Relaxed point defects in CaMg4Zn (P63/mmc)

Each is one defect in a periodic cell, named by the atoms that it adds and removes. Nearby atoms may have rearranged, and its site needn't be the most stable one. Unless it was free, the lattice is the bulk crystal's, which may come from another functional.

One Ca vacancy (Ca11Mg48Zn12), relaxed in r2SCAN:
71
Lattice="-9.8046 0 0 4.9023 -8.491 0 0 0 20.284" pbc="T T T"
Mg -4.902 -2.923 0.042
Mg 0 -5.691 0.071
Zn -4.902 -0.081 0.058
Mg -2.598 -7.184 0.836
Mg 2.598 -7.184 0.836
Mg 0 -2.665 0.891
Mg -4.902 -8.406 2.536
Mg 0 -7.421 2.536
Mg -1.741 -4.758 2.536
Mg 1.741 -4.758 2.536
Ca -6.844 -1.654 2.536
Ca -2.96 -1.654 2.536
Mg -2.598 -7.184 4.235
Mg 2.598 -7.184 4.235
Mg 0 -2.665 4.18
Mg 0 -5.691 5
Mg -4.902 -2.923 5.029
Zn -4.902 -0.081 5.013
Zn -2.357 -4.247 5.169
Zn 2.357 -4.247 5.169
Mg -4.902 -5.804 5.823
Mg -7.47 -1.369 5.906
Mg -2.335 -1.369 5.906
Mg -4.902 -8.478 7.39
Ca -1.943 -6.777 7.586
Ca 1.943 -6.777 7.586
Mg -6.437 -3.731 7.625
Mg -3.367 -3.731 7.625
Ca 0 -3.427 7.587
Mg -4.902 -1.04 7.59
Mg -4.902 -5.878 9.281
Mg -7.54 -1.304 9.264
Mg -2.264 -1.304 9.264
Zn 0 -8.48 10.127
Zn -7.35 -4.245 10.149
Zn -2.454 -4.245 10.149
Mg -4.902 -2.82 10.106
Mg 0 -5.658 10.165
Mg -2.595 -7.161 10.995
Mg 2.595 -7.161 10.995
Mg 0 -2.659 10.994
Mg 4.902 -8.489 12.678
Mg 0 -7.455 12.678
Ca -4.902 -5.062 12.678
Mg -1.549 -4.765 12.678
Mg 1.549 -4.765 12.678
Ca -6.846 -1.712 12.678
Ca -2.959 -1.712 12.678
Mg -2.595 -7.161 14.36
Mg 2.595 -7.161 14.36
Mg 0 -2.659 14.361
Zn 0 -8.48 15.228
Mg 0 -5.658 15.19
Zn -7.35 -4.245 15.206
Zn -2.454 -4.245 15.206
Mg -4.902 -2.82 15.249
Mg -4.902 -5.878 16.074
Mg -7.54 -1.304 16.091
Mg -2.264 -1.304 16.091
Mg -6.437 -3.731 17.73
Mg -3.367 -3.731 17.73
Ca -1.943 -6.777 17.769
Ca 1.943 -6.777 17.769
Ca 0 -3.427 17.768
Mg -4.902 -1.04 17.765
Mg -4.902 -8.478 17.965
Mg -7.47 -1.369 19.449
Mg -2.335 -1.369 19.449
Mg -4.902 -5.804 19.532
Zn -2.357 -4.247 20.186
Zn 2.357 -4.247 20.186

One Mg vacancy (Ca12Mg47Zn12), relaxed in r2SCAN:
71
Lattice="-9.8046 0 0 4.9023 -8.491 0 0 0 20.284" pbc="T T T"
Mg 0 -5.661 0.034
Mg -2.643 -7.187 0.851
Mg 2.643 -7.187 0.851
Mg 0 -2.609 0.851
Mg 0 -7.461 2.536
Ca -4.902 -5.109 2.536
Mg -1.559 -4.761 2.536
Mg 1.559 -4.761 2.536
Ca -6.875 -1.691 2.536
Ca -2.929 -1.691 2.536
Mg -2.643 -7.187 4.22
Mg 2.643 -7.187 4.22
Mg 0 -2.609 4.22
Mg 0 -5.661 5.037
Zn 0 -8.484 5.085
Zn -2.445 -4.249 5.085
Zn 2.445 -4.249 5.085
Mg -4.902 -2.83 5.084
Mg -4.902 -5.807 5.942
Mg -7.48 -1.342 5.942
Mg -2.325 -1.342 5.942
Mg 0 0 7.521
Ca -1.938 -6.78 7.599
Ca 1.938 -6.78 7.599
Mg -6.452 -3.725 7.619
Mg -3.353 -3.725 7.619
Ca 0 -3.423 7.599
Mg -4.902 -1.041 7.619
Mg -4.902 -5.851 9.291
Mg -7.519 -1.32 9.291
Mg -2.286 -1.32 9.291
Mg -4.902 -2.83 10.118
Mg 0 -5.661 10.173
Zn -7.352 -4.244 10.15
Zn -2.453 -4.244 10.15
Zn -4.902 -0.002 10.15
Mg -2.604 -7.164 10.996
Mg 2.604 -7.164 10.996
Mg 0 -2.654 10.996
Mg 0 -7.451 12.678
Ca -4.902 -5.07 12.678
Mg -1.55 -4.766 12.678
Mg 1.55 -4.766 12.678
Ca -6.842 -1.711 12.678
Ca -2.963 -1.711 12.678
Mg 0 0 12.678
Mg -2.604 -7.164 14.359
Mg 2.604 -7.164 14.359
Mg 0 -2.654 14.359
Mg 0 -5.661 15.182
Zn -7.352 -4.244 15.205
Zn -2.453 -4.244 15.205
Mg -4.902 -2.83 15.237
Zn -4.902 -0.002 15.205
Mg -4.902 -5.851 16.064
Mg -7.519 -1.32 16.064
Mg -2.286 -1.32 16.064
Mg -6.452 -3.725 17.736
Mg -3.353 -3.725 17.736
Mg -4.902 -1.041 17.736
Ca -1.938 -6.78 17.756
Ca 1.938 -6.78 17.756
Ca 0 -3.423 17.756
Mg 0 0 17.834
Mg -4.902 -5.807 19.413
Mg -7.48 -1.342 19.413
Mg -2.325 -1.342 19.413
Zn 0 -8.484 20.27
Zn -2.445 -4.249 20.27
Zn 2.445 -4.249 20.27
Mg -4.902 -2.83 20.271

One Zn vacancy (Ca12Mg48Zn11), relaxed in r2SCAN:
71
Lattice="-9.8046 0 0 4.9023 -8.491 0 0 0 20.284" pbc="T T T"
Zn -2.451 -4.246 0
Zn 2.451 -4.246 0
Mg -4.902 -2.739 0.024
Mg -2.748 -7.201 0.859
Mg 2.748 -7.201 0.859
Mg 0 -2.724 0.885
Mg 0 -7.616 2.384
Ca -4.902 -5.074 2.55
Mg -1.535 -4.89 2.5
Mg 1.535 -4.89 2.5
Ca -6.915 -1.834 2.6
Ca -2.889 -1.834 2.6
Mg 0 -0.066 2.742
Mg -2.552 -7.221 4.204
Mg 2.552 -7.221 4.204
Mg 0 -2.793 4.233
Mg 0 -5.748 5.039
Zn -4.902 -0.077 4.988
Zn -2.452 -4.325 5.05
Zn 2.452 -4.325 5.05
Mg -4.902 -2.888 5.12
Mg -4.902 -5.923 5.928
Mg -7.551 -1.351 5.934
Mg -2.253 -1.351 5.934
Ca -1.943 -6.808 7.609
Ca 1.943 -6.808 7.609
Mg -6.457 -3.761 7.6
Mg -3.348 -3.761 7.6
Ca 0 -3.461 7.617
Mg -4.902 -1.058 7.577
Mg 0 -0.031 7.742
Mg -4.902 -5.837 9.311
Mg -7.485 -1.351 9.295
Mg -2.32 -1.351 9.295
Zn -2.451 -4.246 10.142
Zn 2.451 -4.246 10.142
Mg -4.902 -2.831 10.109
Zn -4.902 0 10.142
Mg 0 -5.66 10.175
Mg -2.583 -7.14 10.99
Mg 2.583 -7.14 10.99
Mg 0 -2.654 10.973
Mg -4.902 -8.46 12.542
Mg 0 -7.433 12.707
Ca -4.902 -5.03 12.667
Mg -1.554 -4.73 12.684
Mg 1.554 -4.73 12.684
Ca -6.845 -1.683 12.675
Ca -2.96 -1.683 12.675
Mg -2.649 -7.14 14.35
Mg 2.649 -7.14 14.35
Mg 0 -2.568 14.356
Mg 0 -5.603 15.164
Zn -7.355 -4.166 15.234
Zn -2.45 -4.166 15.234
Mg -4.902 -2.743 15.246
Zn 0 -8.414 15.296
Mg -4.902 -5.698 16.051
Mg -7.455 -1.27 16.08
Mg -2.35 -1.27 16.08
Mg -4.902 -8.425 17.542
Ca -2.013 -6.657 17.684
Ca 2.013 -6.657 17.684
Ca 0 -3.417 17.734
Mg -6.437 -3.602 17.784
Mg -3.367 -3.602 17.784
Mg -4.902 -0.875 17.9
Mg -4.902 -5.767 19.399
Mg -7.65 -1.29 19.426
Mg -2.155 -1.29 19.426
Mg 0 -5.752 20.26
